Relaxed structures: amorphous SiO2/HfO2 with an oxide layer of 75% Be and 25% Zr

Each slab has the added oxide between SiO2 below and HfO2 above. Learned potentials melted, quenched and relaxed it. DFT then relaxed only its middle, for up to 12 steps.

A slab (Be6Hf24O106Si24Zr2), relaxed in r2SCAN:
162
Lattice="10.5 0 0 0 10.5 0 0 0 28" pbc="T T F"
O 4.413 2.258 5.213
O 3.94 5.146 5.263
O 2.058 3.404 5.402
O 4.41 7.723 5.517
O 5.436 10.142 5.604
O 2.868 0.084 5.674
Si 3.628 3.621 5.747
O 1.858 6.798 5.672
O 9.622 7.086 5.721
O 0.536 1.276 5.91
O 7.02 7.79 5.879
Si 4.308 0.776 5.962
Si 3.434 6.524 5.999
O 0.703 9.109 6.091
O 10.113 3.799 6.243
Si 5.616 8.594 6.168
Si 0.883 2.815 6.331
Si 0.564 7.515 6.349
O 7.891 5.193 6.352
Si 1.424 10.497 6.41
Si 8.194 6.815 6.473
Si 8.693 3.921 7.016
O 8.135 2.381 7.064
O 3.928 3.719 7.336
O 4.317 1.161 7.553
O 3.536 6.479 7.609
O 1.507 2.741 7.847
O 5.439 8.671 7.785
O 0.491 7.145 7.945
O 1.609 0.13 8.032
O 6.822 0.281 8.081
O 8.406 7.182 8.053
Si 7.302 1.797 8.348
Si 4.563 2.6 8.29
O 6.127 2.892 8.388
O 8.848 4.271 8.577
Si 1.221 1.483 8.834
Si 6.03 9.64 8.935
Si 9.74 7.282 8.992
Si 3.363 6.912 9.147
O 10.18 1.625 9.214
O 3.667 8.283 9.728
O 3.968 2.788 9.754
O 5.23 0.314 9.911
O 7.894 1.771 9.879
O 9.699 5.999 9.978
Si 8.767 4.712 10.084
O 2.933 5.662 10.057
O 9.952 8.456 10.064
O 6.836 8.841 10.078
O 1.905 1.411 10.292
Si 9.364 1.954 10.586
O 7.252 4.854 10.641
Si 3.036 2.301 10.952
O 9.454 3.576 11.043
Si 5.526 1.037 11.338
O 6.051 2.564 11.562
Si 3.232 5.119 11.585
O 2.558 3.612 11.723
O 4.83 4.914 11.675
Si 9.908 8.367 11.743
Si 6.949 9.012 11.72
O 9.833 1.134 11.835
Si 6.261 4.182 11.77
O 3.918 1.263 11.928
O 8.494 9.063 12.133
O 6.338 10.477 12.204
O 9.819 6.813 12.296
Be 0.471 0.305 12.439
O 0.564 9.29 12.354
O 6.207 7.849 12.478
O 2.578 5.986 12.741
O 6.954 4.508 13.188
Be 3.138 0.773 13.251
O 1.64 1.125 13.273
Zr 9.264 5.275 13.476
Be 6.525 7.192 13.761
O 0.478 4.12 13.965
O 7.938 6.598 14.315
O 3.865 0.631 14.531
Hf 1.846 5.727 14.574
Hf 1.342 2.511 14.749
O 5.455 6.579 14.669
O 10.448 6.445 14.806
O 2.913 3.991 14.909
O 8.465 3.986 15.061
O 2.679 7.528 15.213
Zr 6.601 4.98 15.329
O 10.05 1.709 15.358
Be 4.359 7.331 15.595
O 10.216 9.389 15.687
Be 9.518 0.272 15.839
O 7.485 8.641 15.841
Be 9.176 2.925 15.886
Hf 9.058 7.5 15.898
O 4.696 9.011 16.02
Si 3.969 10.48 15.971
O 5.421 3.778 16.413
Hf 1.523 8.614 16.432
O 2.443 10.463 16.642
O 1.859 2.555 16.736
O 8.27 0.435 16.823
O 1.792 5.416 16.763
O 7.992 5.87 16.848
O 4.446 6.19 16.807
O 5.07 0.809 16.892
Hf 3.45 4.214 16.92
Hf 6.493 9.679 17.107
O 0.041 7.471 17.355
O 9.194 3.097 17.456
O 2.435 8.037 18.084
Hf 1.926 1.393 18.417
Hf 8.36 4.715 18.408
O 6.109 8.295 18.375
Hf 8.567 1.452 18.508
O 3.548 2.895 18.51
Hf 1.414 6.385 18.503
Hf 5.069 6.698 18.614
Hf 5.277 1.91 18.667
O 7.044 2.927 18.738
O 10.472 0.723 18.847
O 6.779 0.362 18.96
O 3.279 5.52 19.033
O 3.444 0.4 19.091
O 10.185 5.306 19.061
O 6.592 5.497 19.076
O 1.538 1.525 20.688
O 5.039 1.523 20.686
O 8.54 1.523 20.686
O 1.538 6.776 20.696
O 5.037 6.774 20.691
O 8.543 6.772 20.694
O 1.54 4.25 20.888
O 5.039 4.249 20.887
O 8.542 4.247 20.886
O 1.541 9.498 20.885
O 5.041 9.497 20.883
O 8.544 9.496 20.886
Hf 3.291 0.112 21.171
Hf 6.793 0.111 21.17
Hf 10.292 0.112 21.173
Hf 3.29 5.364 21.179
Hf 6.791 5.361 21.177
Hf 10.291 5.364 21.18
Hf 1.539 2.776 22.274
Hf 5.04 2.774 22.272
Hf 8.541 2.774 22.272
Hf 1.54 8.028 22.278
Hf 5.041 8.027 22.275
Hf 8.543 8.026 22.277
O 3.292 1.481 22.642
O 6.79 1.482 22.64
O 10.288 1.48 22.645
O 6.788 6.733 22.645
O 3.289 3.922 22.702
O 6.79 3.922 22.7
O 10.29 3.921 22.702
O 3.296 6.732 22.651
O 10.289 6.731 22.654
O 3.29 9.174 22.698
O 6.792 9.174 22.697
O 10.293 9.173 22.701

A slab (Be6Hf24O106Si24Zr2), relaxed in r2SCAN:
162
Lattice="10.5 0 0 0 10.5 0 0 0 28" pbc="T T F"
O 0.461 9.756 5.113
O 0.655 1.933 5.219
O 9.621 7.134 5.309
O 3.019 0.403 5.546
O 9.746 4.379 5.613
Si 1.363 0.512 5.723
Si 9.87 8.713 5.807
O 8.379 9.39 5.797
Si 10.28 2.947 6.204
O 5.738 10.232 6.226
Si 9.252 5.818 6.256
Si 4.124 10.233 6.604
O 8.962 2.128 6.742
O 7.651 5.815 6.662
O 4.944 6.432 6.74
O 3.642 8.702 6.664
Si 7.14 9.61 6.854
O 2.16 6.698 7.203
O 1.25 0.537 7.339
O 0.056 8.493 7.26
Si 3.674 7.267 7.375
O 0.745 3.134 7.519
Si 6.43 6.566 7.454
O 6.796 8.162 7.517
O 10.139 5.967 7.613
Si 0.728 7.141 7.855
O 7.773 0.113 7.967
O 4.055 0.388 8.097
Si 8.644 1.46 8.193
Si 0.999 1.764 8.376
O 10.059 1.302 8.987
O 6.143 5.999 8.976
O 3.961 7.389 8.97
O 7.791 2.401 9.227
O 2.21 1.822 9.398
O 0.796 7.362 9.471
Si 3.405 0.699 9.55
Si 5.279 7.06 9.884
O 4.595 1.489 10.289
O 6.233 8.342 10.28
O 2.867 9.912 10.34
Si 7.971 2.677 10.821
Si 0.659 6.648 10.911
O 8.525 9.572 10.945
O 8.541 4.191 11.042
O 1.228 5.173 10.979
Be 1.637 9.453 11.056
O 4.888 6.452 11.3
Si 7.036 9.179 11.407
O 9.031 1.65 11.488
O 9.623 6.576 11.535
O 0.498 10.287 11.514
Si 5.433 1.402 11.645
O 6.551 2.58 11.6
O 6.222 0.005 11.749
Si 9.476 0.109 11.787
O 1.525 7.808 11.831
Be 1.02 4.12 12.024
Si 8.933 5.249 12.184
O 1.604 2.824 12.47
O 7.098 8.337 12.846
O 4.408 1.422 12.88
O 10.164 4.521 13.076
Zr 5.415 7.062 13.083
O 7.714 5.542 13.19
Si 2.243 7.561 13.323
O 3.759 8.079 13.323
O 9.107 10.401 13.387
O 2.14 5.949 13.523
O 5.239 5.183 13.579
Zr 2.723 1.921 13.695
O 3.43 3.576 14.423
Si 6.634 4.995 14.375
O 1.058 0.641 14.505
Be 9.875 0.853 14.497
O 1.536 8.491 14.456
Si 10.201 4.004 14.668
Si 2.593 4.9 14.716
O 9.572 2.506 14.775
Hf 8.059 9.082 14.826
O 6.949 3.6 15.008
O 1.179 4.229 15.227
O 6.494 6.354 15.335
O 6.177 9.488 15.344
Si 1.763 9.868 15.274
O 9.235 7.583 15.367
O 3.311 10.487 15.434
O 9.202 0.041 15.741
Be 8.262 3.322 15.705
O 9.212 4.807 15.669
O 3.216 5.855 15.811
Be 4.917 10.091 15.972
O 1.297 9.8 16.834
O 3.819 2.546 17.105
O 8.303 2.715 17.129
Hf 9.351 6.505 17.083
Hf 6.09 6.712 17.331
O 4.336 7.85 17.3
O 7.756 8.002 17.274
Hf 9.439 1.013 17.446
O 0.866 1.974 17.406
O 0.896 7.066 17.406
O 4.796 0.124 17.499
Hf 2.705 0.951 17.559
Hf 2.864 6.344 17.677
O 7.59 0.365 17.901
O 7.586 5.432 17.886
O 4.797 5.305 18.07
Be 6.161 0.78 18.427
O 9.92 4.713 18.422
O 2.393 4.652 18.624
Hf 4.265 3.481 18.715
Hf 0.871 8.679 18.746
Hf 8.085 3.717 18.793
O 9.823 10.025 18.766
Hf 0.841 3.399 18.862
Hf 7.853 9.122 18.947
Hf 4.449 9.078 18.953
O 2.606 10.027 18.993
O 6.102 2.434 19.091
O 9.57 7.559 19.206
O 2.653 2.177 19.337
O 9.564 2.287 19.347
O 2.653 7.538 19.342
O 6.118 7.608 19.268
O 6.069 10.145 19.556
O 0.862 3.427 20.964
O 4.359 3.428 20.962
O 7.861 3.429 20.962
O 0.864 8.68 20.958
O 4.362 8.678 20.959
O 7.864 8.68 20.959
O 0.861 0.9 21.158
O 4.361 0.901 21.154
O 7.863 0.903 21.156
O 0.858 6.151 21.158
O 4.362 6.152 21.157
O 7.859 6.151 21.157
Hf 2.611 2.015 21.446
Hf 6.112 2.016 21.444
Hf 9.613 2.017 21.447
Hf 2.61 7.265 21.442
Hf 6.111 7.267 21.443
Hf 9.609 7.265 21.444
Hf 0.86 4.679 22.548
Hf 4.36 4.679 22.546
Hf 7.858 4.679 22.546
Hf 0.861 9.927 22.545
Hf 4.361 9.929 22.544
Hf 7.862 9.93 22.544
O 2.611 3.383 22.919
O 6.11 3.383 22.916
O 9.612 3.384 22.919
O 2.61 8.633 22.913
O 6.113 8.635 22.914
O 9.611 8.634 22.915
O 2.612 0.575 22.972
O 6.11 0.575 22.968
O 9.61 0.576 22.973
O 2.61 5.825 22.969
O 6.11 5.825 22.971
O 9.607 5.825 22.972

A slab (Be6Hf24O106Si24Zr2), relaxed in r2SCAN:
162
Lattice="10.5 0 0 0 10.5 0 0 0 28" pbc="T T F"
O 3.448 8.718 5.186
O 0.634 7.739 5.341
O 6.03 9.548 5.316
O 8.596 8.468 5.675
O 4.009 0.845 5.783
O 7.993 0.663 5.948
Si 2.166 7.961 5.912
Si 4.506 9.771 5.898
O 9.42 3.087 6.066
O 2.666 6.396 6.138
Si 7.485 9.611 6.089
O 3.148 3.468 6.25
O 9.349 5.873 6.158
Si 9.773 7.464 6.231
O 10.472 0.589 6.332
Si 9.185 1.55 6.626
Si 3.411 1.947 6.845
Si 2.521 4.906 6.846
Si 9.834 4.478 6.871
O 0.948 4.583 7.02
O 1.863 9.152 7.027
Si 1.078 0.036 7.388
O 2.069 1.305 7.503
O 4.611 9.432 7.495
O 7.209 9.273 7.652
O 10.144 7.732 7.807
O 4.399 2.02 8.143
O 8.902 1.745 8.226
O 3.348 5.159 8.204
O 9.188 4.302 8.36
Si 5.838 8.989 8.45
O 0.243 10.16 8.728
O 5.655 7.423 8.838
Si 9.395 2.924 9.2
Si 10.287 8.659 9.158
O 0.468 2.695 9.403
O 6.094 9.885 9.685
Si 4.351 2.143 9.774
Si 3.501 4.912 9.797
O 8.908 8.532 10.007
O 4.612 3.745 10.075
O 2.806 1.849 10.206
O 0.97 8.371 10.274
Si 5.165 7.248 10.44
Si 1.598 2.853 10.507
O 2.116 4.388 10.481
O 3.832 6.343 10.461
O 8.734 2.889 10.654
O 5.187 1.186 10.754
O 6.303 6.387 11.141
Si 5.778 10.127 11.245
O 4.895 8.611 11.421
Si 8.582 8.658 11.608
Si 1.015 8.915 11.814
O 7.308 9.628 11.81
O 1.006 2.418 11.958
Si 8.186 3.043 12.152
O 1.771 10.331 12.242
O 7.637 4.554 12.269
O 8.42 7.181 12.318
O 9.979 9.197 12.286
O 7.14 1.83 12.362
Si 7.188 6.108 12.45
O 1.828 7.72 12.537
O 5.234 0.131 12.88
Si 1.5 1.276 12.972
O 5.061 2.947 13.192
Si 5.911 1.59 13.361
O 9.147 2.735 13.444
O 2.913 5.277 13.448
Si 2.166 6.688 13.723
O 6.385 6.418 13.829
O 2.75 1.86 13.879
Hf 4.892 8.998 14.229
O 0.558 1.081 14.293
Zr 3.821 3.767 14.383
O 0.785 6.349 14.476
O 3.245 7.572 14.64
O 6.819 9.29 14.57
Be 9.586 1.504 14.724
Be 8.79 3.543 14.687
O 8.28 4.935 14.756
O 6.328 1.364 14.92
Be 6.688 5.494 15.096
Be 7.368 0.188 15.213
O 8.901 0.242 15.294
O 3.972 10.337 15.439
O 5.239 4.753 15.541
Hf 9.63 6.236 15.474
O 9.23 8.145 15.662
Zr 2.141 0.989 15.787
O 9.263 2.735 15.861
O 5.291 8.089 16.031
Be 9.773 9.697 16.096
O 3.688 2.63 16.179
Hf 7.284 8.267 16.318
O 0.932 9.892 16.392
O 7.377 6.256 16.494
Hf 3.667 7.132 16.66
O 2.722 5.403 16.768
O 6.817 10.239 16.888
O 1.048 2.299 16.991
Hf 5.096 0.917 17.053
O 10.4 5.569 17.116
O 5.929 2.615 17.518
Hf 4.536 4.178 17.482
O 3.133 0.769 17.845
Hf 9.549 2.864 17.794
O 9.34 9.563 17.774
O 5.04 6.194 17.9
O 2.391 7.889 17.896
O 8.113 4.166 18.341
Hf 1.371 5.758 18.403
Hf 0.817 9.323 18.354
Hf 6.986 5.9 18.504
O 7.177 7.987 18.453
O 8.218 1.583 18.56
Hf 2.047 2.241 18.707
Be 6.984 2.928 18.767
O 3.008 3.987 18.785
Hf 7.602 10.129 18.772
O 5.677 0.426 19.008
O 0.411 3.948 19.039
O 0.552 0.745 19.105
O 0.272 7.5 19.094
O 5.807 4.251 19.151
O 1.615 2.431 20.697
O 6.865 2.421 20.698
O 1.618 5.92 20.692
O 6.867 5.923 20.695
O 1.617 9.422 20.696
O 6.868 9.417 20.697
O 4.34 2.421 20.89
O 9.588 2.426 20.888
O 4.342 5.92 20.888
O 9.591 5.923 20.885
O 4.341 9.42 20.888
O 9.593 9.426 20.89
Hf 0.206 0.676 21.18
Hf 5.456 0.67 21.181
Hf 0.208 4.175 21.178
Hf 5.457 4.172 21.18
Hf 0.208 7.672 21.176
Hf 5.46 7.67 21.181
Hf 2.872 2.422 22.279
Hf 8.122 2.423 22.281
Hf 2.873 5.92 22.276
Hf 8.125 5.921 22.278
Hf 2.873 9.419 22.278
Hf 8.123 9.421 22.279
O 1.579 0.678 22.65
O 1.581 7.671 22.647
O 4.019 0.669 22.703
O 6.829 0.671 22.651
O 9.27 0.674 22.706
O 1.58 4.178 22.653
O 4.022 4.171 22.704
O 6.831 4.175 22.651
O 9.272 4.173 22.704
O 4.021 7.67 22.704
O 6.832 7.672 22.654
O 9.273 7.671 22.7

A slab (Be6Hf24O106Si24Zr2), relaxed in r2SCAN:
162
Lattice="10.5 0 0 0 10.5 0 0 0 28" pbc="T T F"
O 0.962 0.732 5.427
O 6.463 9.793 5.373
O 8.982 10.395 5.434
O 8.366 7.775 5.611
O 3.79 0.089 5.655
O 9.45 2.54 5.675
O 7.145 3.904 5.754
Si 9.97 1.032 6.034
O 9.337 5.275 5.984
Si 7.912 9.303 5.952
O 4.889 5.607 6.057
O 4.597 8.189 6.101
Si 5.062 9.721 6.211
Si 2.286 0.317 6.291
O 4.737 3.018 6.297
Si 8.681 3.822 6.322
Si 5.747 4.28 6.489
Si 9.066 6.73 6.666
Si 4.341 6.861 6.962
O 0.046 7.358 6.996
O 1.889 9.407 7.002
O 2.49 1.681 7.164
O 2.732 6.909 7.307
Si 3.699 2.698 7.487
Si 1.471 7.931 7.56
O 7.829 9.237 7.586
O 9.979 0.842 7.65
O 5.452 10.163 7.75
O 8.748 3.639 7.942
O 8.011 6.479 7.926
O 3.157 4.156 8.027
O 6.177 4.528 8.04
O 5.326 6.929 8.272
Si 6.609 5.971 8.646
Si 6.807 9.943 8.64
O 4.516 2.015 8.706
O 0.675 4.201 8.666
O 7.648 0.798 8.986
Si 9.273 0.854 9.101
Si 9.737 3.694 9.201
O 1.174 8.215 9.164
Si 2.158 4.064 9.32
O 9.773 10.033 9.846
O 9.747 2.214 9.858
O 2.52 2.652 10.12
O 6.263 9.396 10.1
Si 4.035 2.026 10.226
O 7.059 6.125 10.197
O 9.271 4.777 10.293
O 9.408 7.515 10.302
Si 0.061 8.683 10.267
O 2.333 5.252 10.362
Si 8.618 6.19 10.708
O 4.194 0.508 10.819
O 5.013 3.049 11.014
Si 5.13 9.739 11.233
O 7.293 1.745 11.713
O 4.255 8.456 11.657
O 0.603 9.065 11.748
Si 2.175 5.35 11.983
Si 6.183 2.825 12.105
O 1.226 6.599 12.311
O 8.701 6.107 12.351
O 6.908 4.208 12.482
O 3.639 5.855 12.468
O 1.62 4.013 12.649
Be 7.534 0.651 12.685
O 5.932 10.27 12.666
Si 4.19 7.313 12.884
Si 8.209 4.762 13.221
Be 0.531 3.287 13.344
O 5.667 7.023 13.333
O 5.365 2.283 13.429
O 9.414 3.677 13.442
Zr 1.121 8.18 13.443
O 3.543 0.41 13.795
Si 5.097 0.72 13.808
Be 8.758 7.033 13.873
O 7.939 8.356 13.926
O 8.345 0.607 13.967
O 3.156 7.989 14.015
Be 6.503 7.861 14.163
O 0.686 2.014 14.292
O 7.876 5.691 14.504
O 10.213 7.19 14.458
Hf 9.216 2.287 15.118
O 5.949 0.612 15.192
Hf 2.282 1.089 15.239
O 1.473 9.496 15.254
O 7.342 3.194 15.403
Hf 7.738 9.748 15.432
O 6.02 8.529 15.454
Be 3.029 8.788 15.647
O 3.603 2.339 16.005
Be 10.022 7.183 16.028
Hf 5.652 2.423 16.294
O 10.105 3.521 16.312
O 9.177 8.612 16.344
Hf 7.152 5.202 16.445
O 3.693 10.088 16.438
O 9.076 0.691 16.497
O 8.963 6.207 16.694
O 5.224 4.364 16.822
O 3.45 7.643 16.77
O 1.456 0.907 17.136
O 0.694 7.551 17.091
Hf 0.383 9.613 17.162
Hf 5.333 8.439 17.332
O 7.124 9.524 17.625
O 6.633 6.892 17.679
O 6.522 1.645 17.83
O 7.85 4.16 17.845
O 1.737 5.103 17.974
Hf 9.775 4.21 18.1
Zr 3.51 4.229 18.156
Hf 8.504 7.6 18.194
Hf 3.124 0.393 18.281
Hf 2.284 7.175 18.342
Hf 8.165 0.781 18.392
O 1.83 9.264 18.54
O 3.928 2.3 18.734
O 9.546 2.29 18.83
O 4.057 6.011 18.827
O 4.491 9.462 18.848
O 9.495 9.474 18.767
O 9.669 6.087 18.955
O 3.016 0.638 20.473
O 8.269 0.644 20.459
O 3.017 4.128 20.48
O 8.269 4.14 20.459
O 3.019 7.626 20.473
O 8.271 7.638 20.457
O 0.294 0.64 20.669
O 5.54 0.64 20.657
O 0.295 4.138 20.672
O 5.542 4.138 20.663
O 0.297 7.641 20.664
O 5.543 7.636 20.653
Hf 9.68 5.89 20.947
Hf 9.681 9.39 20.948
Hf 4.422 2.388 20.959
Hf 9.678 2.39 20.951
Hf 4.424 5.886 20.958
Hf 4.426 9.386 20.95
Hf 7.01 0.641 22.042
Hf 7.013 4.14 22.044
Hf 7.013 7.639 22.039
Hf 1.762 0.636 22.06
Hf 1.76 4.135 22.064
Hf 1.761 7.635 22.058
O 3.053 2.38 22.437
O 8.3 2.394 22.416
O 3.052 5.885 22.432
O 8.301 5.894 22.411
O 3.053 9.381 22.421
O 8.3 9.391 22.409
O 0.61 2.387 22.488
O 5.861 2.39 22.479
O 0.609 5.89 22.484
O 5.862 5.893 22.479
O 0.61 9.388 22.486
O 5.862 9.39 22.472

A slab (Be6Hf24O106Si24Zr2), relaxed in r2SCAN:
162
Lattice="10.5 0 0 0 10.5 0 0 0 28" pbc="T T F"
O 3.967 4.629 5.178
O 3.258 1.998 5.413
O 1.226 3.705 5.47
O 4.621 7.228 5.511
Si 2.859 3.557 5.773
O 6.643 5.344 5.841
Si 5.016 5.669 5.925
O 9.648 1.973 6.242
O 9.304 4.615 6.221
O 6.356 9.007 6.176
O 3.869 9.921 6.23
O 8.404 7.239 6.279
Si 4.815 8.59 6.445
O 8.76 9.915 6.403
Si 10.417 3.417 6.452
Si 8.084 5.656 6.606
Si 3.644 0.997 6.66
Si 7.81 8.662 6.808
Si 8.967 0.831 7.19
O 5.014 1.647 7.249
O 2.965 3.715 7.385
O 4.716 5.544 7.503
O 7.546 1.38 7.749
O 2.458 1.23 7.802
O 0.539 3.223 7.971
O 4.599 8.04 7.974
O 8.011 5.58 8.235
O 2.336 6.853 8.159
Si 2.073 2.758 8.337
Si 6.07 1.26 8.396
Si 3.93 6.607 8.401
O 7.625 8.585 8.441
O 9.85 0.458 8.485
O 5.637 10.237 8.764
O 10.43 6.488 8.959
O 0.984 8.976 9.05
Si 1.244 7.362 9.253
Si 9.02 5.829 9.499
Si 6.682 9.312 9.523
Si 0.22 10.238 9.623
O 5.918 2.122 9.708
O 2.271 2.899 9.9
O 4.238 6.213 9.945
O 9.438 4.498 10.296
O 6.03 8.22 10.465
O 7.585 10.287 10.482
O 1.372 0.494 10.615
O 6.081 4.464 10.609
O 8.192 6.702 10.577
O 1.697 7.212 10.764
Si 6.343 2.93 11.031
O 9.961 9.714 11.065
Si 1.625 2.127 11.171
Si 4.936 5.447 11.212
O 0.05 2.434 11.359
O 7.907 2.695 11.371
Si 7.01 7.365 11.448
Si 9.311 3.475 11.542
Si 8.428 9.825 11.785
Be 0.917 9.937 11.852
O 3.904 4.743 12.169
O 5.89 6.451 12.163
O 5.41 2.523 12.275
O 2.624 2.194 12.372
O 7.801 8.454 12.354
Be 3.787 3.271 12.732
O 1.385 4.778 12.727
Zr 1.495 6.794 12.691
O 1.539 9.229 12.925
O 8.534 0.341 12.988
O 9.421 4.087 13.035
O 10.206 7.025 13.28
Be 5.365 2.13 13.763
Si 0.373 4.207 13.83
O 2.931 7.372 14.069
O 6.175 0.85 14.212
O 4.154 2.928 14.34
Be 4.383 7.268 14.302
O 5.398 8.537 14.444
Si 7.83 0.633 14.461
O 0.707 2.77 14.528
Be 5.152 10.134 14.465
O 3.707 0.086 14.593
O 7.697 6.977 14.867
Hf 2.188 9.203 14.866
O 8.597 1.871 15.058
O 0.377 5.261 15.075
O 5.13 6.308 15.296
Hf 9.652 7.024 15.261
Zr 2.723 1.823 15.429
Si 6.318 7.507 15.4
O 0.38 8.559 15.394
O 7.803 9.819 15.382
Be 9.949 2.404 15.484
O 1.265 0.408 15.674
Hf 4.214 4.892 16.61
O 2.532 3.528 16.802
O 10.134 3.067 16.869
O 5.69 3.648 16.881
O 2.446 6.059 16.891
O 6.342 8.088 16.908
O 9.601 5.896 16.987
O 2.397 8.786 16.964
O 3.485 1.254 17.15
O 9.326 8.405 17.205
Hf 0.814 4.844 17.26
Hf 0.515 9.739 17.349
Hf 7.638 9.781 17.415
O 9.243 0.443 17.688
O 6.392 0.732 17.816
O 4.584 5.93 18.218
O 1.025 0.904 18.531
Hf 6.11 2.534 18.453
Hf 2.572 7.436 18.486
Hf 9.759 2.144 18.6
Hf 2.573 2.225 18.601
Hf 9.399 7.026 18.697
O 0.809 6.127 18.833
Hf 6.049 7.171 18.774
O 7.677 6.068 18.862
O 7.944 3.061 19.04
O 0.891 3.462 19.04
O 4.307 8.378 19.146
O 0.845 8.648 19.05
O 7.683 8.674 19.144
O 4.293 3.174 19.159
O 2.582 2.152 20.769
O 6.078 2.154 20.768
O 9.577 2.152 20.765
O 2.581 7.403 20.768
O 6.074 7.403 20.77
O 9.579 7.402 20.765
O 2.582 4.679 20.96
O 6.076 4.68 20.962
O 9.581 4.678 20.96
O 2.582 9.929 20.961
O 6.077 9.931 20.959
O 9.579 9.929 20.96
Hf 0.831 3.564 21.248
Hf 7.828 3.564 21.249
Hf 0.83 8.815 21.247
Hf 7.828 8.815 21.249
Hf 4.329 3.562 21.252
Hf 4.33 8.812 21.25
Hf 9.58 0.902 22.349
Hf 9.581 6.149 22.348
Hf 2.582 0.898 22.352
Hf 6.08 0.9 22.352
Hf 2.581 6.149 22.351
Hf 6.078 6.148 22.353
O 0.826 2.195 22.722
O 4.333 2.193 22.728
O 7.831 2.194 22.724
O 0.827 7.443 22.718
O 4.329 7.442 22.726
O 7.831 7.441 22.719
O 0.832 5.001 22.775
O 4.328 4.999 22.783
O 7.829 5 22.775
O 0.832 10.254 22.773
O 4.33 10.25 22.779
O 7.829 10.251 22.775

A slab (Be6Hf24O106Si24Zr2), relaxed in r2SCAN:
162
Lattice="10.5 0 0 0 10.5 0 0 0 28" pbc="T T F"
O 2.502 4.258 5.042
O 5.231 5.897 5.264
O 10.445 3.09 5.46
Si 3.899 4.96 5.691
O 7.493 2.953 5.886
O 7.966 6.501 5.921
O 4.702 3.563 6.019
Si 1.437 3.488 6.055
Si 9.06 3.06 6.401
Si 6.396 6.218 6.408
O 0.376 6.528 6.433
O 2.119 2.193 6.719
O 3.147 6.063 6.664
Si 6.14 3.351 6.768
Si 9.309 6.097 6.804
O 9.16 4.525 7.045
O 6.425 4.864 7.345
O 5.918 7.503 7.264
O 9.197 1.808 7.434
O 1.319 4.409 7.415
Si 1.668 5.991 7.354
O 5.834 2.175 7.838
O 5.696 10.062 8.002
O 3.481 0.656 8.084
Si 2.323 1.757 8.271
O 9.209 6.753 8.252
Si 6.169 8.598 8.423
Si 5.029 0.92 8.502
O 7.749 8.847 8.615
O 0.892 1.212 8.793
O 1.892 6.64 8.834
Si 9.854 1.72 8.916
Si 8.816 7.866 9.322
O 2.871 2.575 9.581
O 10.048 3.179 9.611
O 5.347 7.995 9.657
O 8.867 0.839 9.809
O 5.09 1.226 10.084
O 9.84 8.921 10.052
Si 1.823 6.478 10.517
O 8.091 7.048 10.542
O 5.272 5.363 10.55
O 1.248 4.948 10.747
Si 3.772 1.876 10.789
Si 4.904 6.921 10.773
O 3.322 6.937 10.94
Si 9.085 10.15 10.863
Si 0.066 3.861 10.985
O 7.636 9.53 11.301
O 3.127 0.667 11.635
O 9.222 4.557 11.579
O 1.017 7.366 11.627
O 4.119 3.116 11.734
Si 7.433 7.955 11.689
O 6.589 3.688 11.918
Si 5.104 4.383 11.869
O 5.887 7.494 11.998
O 0.465 2.692 12.09
O 9.819 0.288 12.162
Si 8.038 4.026 12.523
Si 10.051 1.679 12.996
O 4.46 5.274 13.037
O 8.571 2.527 13.117
O 2.09 9.356 13.142
Si 3.351 10.376 13.067
Si 1.338 7.905 13.189
O 7.958 7.883 13.191
O 4.73 9.527 13.236
O 7.77 5.051 13.696
O 2.331 6.869 13.98
O 10.467 8.017 14.001
O 3.344 1.08 14.17
Zr 6.177 8.505 14.227
Be 9.035 8.299 14.268
O 6.96 0.878 14.471
O 10.364 1.394 14.525
Be 7.857 2.105 14.53
Hf 3.642 5.728 14.88
O 5.569 6.787 14.986
O 4.992 4.062 15.197
Zr 6.771 5.004 15.412
O 8.084 8.776 15.389
Hf 3.728 2.483 15.475
O 2.434 4.143 15.523
O 7.906 3.115 15.676
O 5.459 9.624 15.821
Si 6.276 0.558 15.881
Be 10.355 1.17 16.046
O 8.404 5.765 16.268
Be 9.826 6.241 16.361
O 5.295 1.68 16.461
O 7.377 0.329 17.044
O 3.773 6.844 16.972
O 10.117 10.452 16.988
O 2.666 1.847 17.051
O 10.397 2.428 17.109
O 0.07 5.024 17.059
O 10.113 7.551 17.114
Hf 8.78 3.851 17.402
Hf 8.612 8.997 17.432
O 6.635 4.496 17.548
Hf 4.8 8.582 17.538
Hf 1.712 3.722 17.569
O 6.791 7.848 17.572
O 3.043 9.569 17.681
O 3.696 4.192 17.858
Be 5.216 3.94 18.435
Be 1.842 9.117 18.516
O 5.153 10.392 18.74
Hf 3.224 0.889 18.755
Hf 10.238 1.047 18.78
Hf 10.458 6.456 18.838
Hf 6.777 1.075 18.877
Hf 3.519 6.023 18.884
Hf 6.993 6.254 18.851
O 8.505 2.49 19.007
O 1.623 5.209 18.998
O 8.764 5.204 18.969
O 8.574 10.382 19.11
O 1.571 2.474 19.244
O 5.255 2.503 19.2
O 1.596 7.779 19.212
O 1.417 10.444 19.171
O 4.888 7.684 19.302
O 8.701 7.726 19.259
O 5.282 5.206 19.409
O 3.351 1.335 20.918
O 6.853 1.338 20.917
O 10.353 1.335 20.918
O 3.352 6.586 20.921
O 6.856 6.587 20.92
O 10.354 6.586 20.92
O 3.358 3.862 21.114
O 6.858 3.864 21.112
O 10.359 3.863 21.114
O 3.357 9.111 21.114
O 6.857 9.113 21.111
O 10.357 9.111 21.114
Hf 1.607 2.747 21.404
Hf 5.108 2.748 21.401
Hf 8.608 2.749 21.402
Hf 1.606 7.998 21.405
Hf 5.107 7.999 21.403
Hf 8.607 7.999 21.404
Hf 3.358 0.084 22.502
Hf 6.858 0.085 22.5
Hf 10.357 0.084 22.502
Hf 3.359 5.332 22.504
Hf 6.859 5.333 22.503
Hf 10.359 5.334 22.504
O 1.604 1.377 22.877
O 5.105 1.378 22.873
O 8.604 1.378 22.873
O 1.61 4.185 22.929
O 5.11 4.187 22.928
O 8.608 4.187 22.927
O 1.604 6.627 22.879
O 5.105 6.628 22.876
O 8.607 6.628 22.877
O 1.608 9.436 22.928
O 5.109 9.437 22.927
O 8.607 9.437 22.927
